Relaxed surfaces of GdFe2Ge2 (I4/mmm)

Miller indices refer to the conventional cell with roughly a = 4.0 Å, c = 10.9 Å. A slab's termination, or an adsorbate's site, needn't be the most stable one. Unless it was free, the lattice is the bulk crystal's, which may come from another functional.

A (001) slab (4 Fe, 2 Gd and 4 Ge atoms, net moment 22.2 μB), relaxed in RPBE with the first 6 atoms held:
10
Lattice="4.0017 0 0 0 4.0017 0 0 0 25.0313" pbc="T T F"
Ge 0 0 6.661
Fe 2.001 0 7.991
Fe 0 2.001 7.991
Ge 2.001 2.001 9.336
Gd 0 0 10.622
Ge 2.001 2.001 11.909
Fe 2.001 0 13.354
Fe 0 2.001 13.354
Ge 0 0 14.931
Gd 2.001 2.001 15.722

A (001) slab with H added as an adsorbate (8 Fe, 4 Gd, 8 Ge and 1 H atoms, net moment 43.8 μB), relaxed in RPBE with the first 12 atoms held:
21
Lattice="4.0017 4.0017 0 -4.0017 4.0017 0 0 0 25.0313" pbc="T T F"
Ge 0 0 6.661
Ge 0 4.002 6.661
Fe 0 2.001 7.991
Fe -2.001 4.002 7.991
Fe 2.001 4.002 7.991
Fe 0 6.003 7.991
Ge -2.001 2.001 9.336
Ge 2.001 2.001 9.336
Gd 0 0 10.622
Gd 0 4.002 10.622
Ge -2.001 2.001 11.909
Ge 2.001 2.001 11.909
Fe 2.001 4.002 13.304
Fe 0 2.001 13.351
Fe -2.001 4.002 13.396
Fe 0 6.003 13.351
Ge 0.122 4.002 14.884
Ge 3.88 4.002 14.884
Gd -2.001 2.201 15.876
Gd -2.001 5.802 15.876
H -2.001 4.002 17.238

A (001) slab with H added as an adsorbate (8 Fe, 4 Gd, 8 Ge and 1 H atoms, net moment 46 μB), relaxed in RPBE with the first 12 atoms held:
21
Lattice="4.0017 4.0017 0 -4.0017 4.0017 0 0 0 25.0313" pbc="T T F"
Gd -2.001 2.001 6.813
Gd 2.001 2.001 6.813
Ge 0 0 7.607
Ge 0 4.002 7.607
Fe 0 2.001 9.184
Fe -2.001 4.002 9.184
Fe 2.001 4.002 9.184
Fe 0 6.003 9.184
Ge -2.001 2.001 10.622
Ge 2.001 2.001 10.622
Gd 0 0 11.909
Gd 0 4.002 11.909
Ge -2.001 2.001 13.212
Ge 2.001 2.001 13.212
Fe 0 1.846 14.595
Fe -2.156 4.002 14.595
Fe 2.156 4.002 14.595
Fe 0 6.158 14.595
Ge 0 4.002 15.679
Ge 0 0 16.185
H 0 0 17.742

A (001) slab with N added as an adsorbate (8 Fe, 4 Gd, 8 Ge and 1 N atoms, net moment 43.4 μB), relaxed in RPBE with the first 12 atoms held:
21
Lattice="4.0017 4.0017 0 -4.0017 4.0017 0 0 0 25.0313" pbc="T T F"
Ge 0 0 6.661
Ge 0 4.002 6.661
Fe 0 2.001 7.991
Fe -2.001 4.002 7.991
Fe 2.001 4.002 7.991
Fe 0 6.003 7.991
Ge -2.001 2.001 9.336
Ge 2.001 2.001 9.336
Gd 0 0 10.622
Gd 0 4.002 10.622
Ge -2.001 2.001 11.909
Ge 2.001 2.001 11.909
Fe -1.841 4.002 13.349
Fe 1.911 4.002 13.316
Fe -0.003 2.106 13.352
Fe -0.003 5.897 13.352
Ge -3.916 4.002 14.597
Ge 0.009 4.002 15.011
Gd 2.18 2.194 15.903
Gd 2.18 5.81 15.903
N 3.413 4.002 16.461

A (001) slab with N added as an adsorbate (8 Fe, 4 Gd, 8 Ge and 1 N atoms, net moment 43.2 μB), relaxed in RPBE with the first 12 atoms held:
21
Lattice="4.0017 4.0017 0 -4.0017 4.0017 0 0 0 25.0313" pbc="T T F"
Ge 0 0 6.661
Ge 0 4.002 6.661
Fe 0 2.001 7.991
Fe -2.001 4.002 7.991
Fe 2.001 4.002 7.991
Fe 0 6.003 7.991
Ge -2.001 2.001 9.336
Ge 2.001 2.001 9.336
Gd 0 0 10.622
Gd 0 4.002 10.622
Ge -2.001 2.001 11.909
Ge 2.001 2.001 11.909
Fe -0.006 2.128 13.347
Fe -1.874 3.996 13.347
Fe 1.9 4.004 13.333
Fe 0.003 5.902 13.333
Ge 0.047 0.047 14.601
Ge -0.004 3.998 15.007
Gd 2.189 2.189 15.922
Gd 1.981 5.982 15.861
N 3.723 3.723 16.476

A (001) slab with N added as an adsorbate (8 Fe, 4 Gd, 8 Ge and 1 N atoms, net moment 43.1 μB), relaxed in RPBE with the first 12 atoms held:
21
Lattice="4.0017 4.0017 0 -4.0017 4.0017 0 0 0 25.0313" pbc="T T F"
Ge 0 0 6.661
Ge 0 4.002 6.661
Fe 0 2.001 7.991
Fe -2.001 4.002 7.991
Fe 2.001 4.002 7.991
Fe 0 6.003 7.991
Ge -2.001 2.001 9.336
Ge 2.001 2.001 9.336
Gd 0 0 10.622
Gd 0 4.002 10.622
Ge -2.001 2.001 11.909
Ge 2.001 2.001 11.909
Fe 0 2.112 13.335
Fe -1.889 4.002 13.335
Fe 1.889 4.002 13.335
Fe 0 5.891 13.335
Ge 0 0 14.6
Ge 0 4.002 14.997
Gd -2.001 2.001 15.883
Gd 2.001 2.001 15.883
N 0 0 16.496
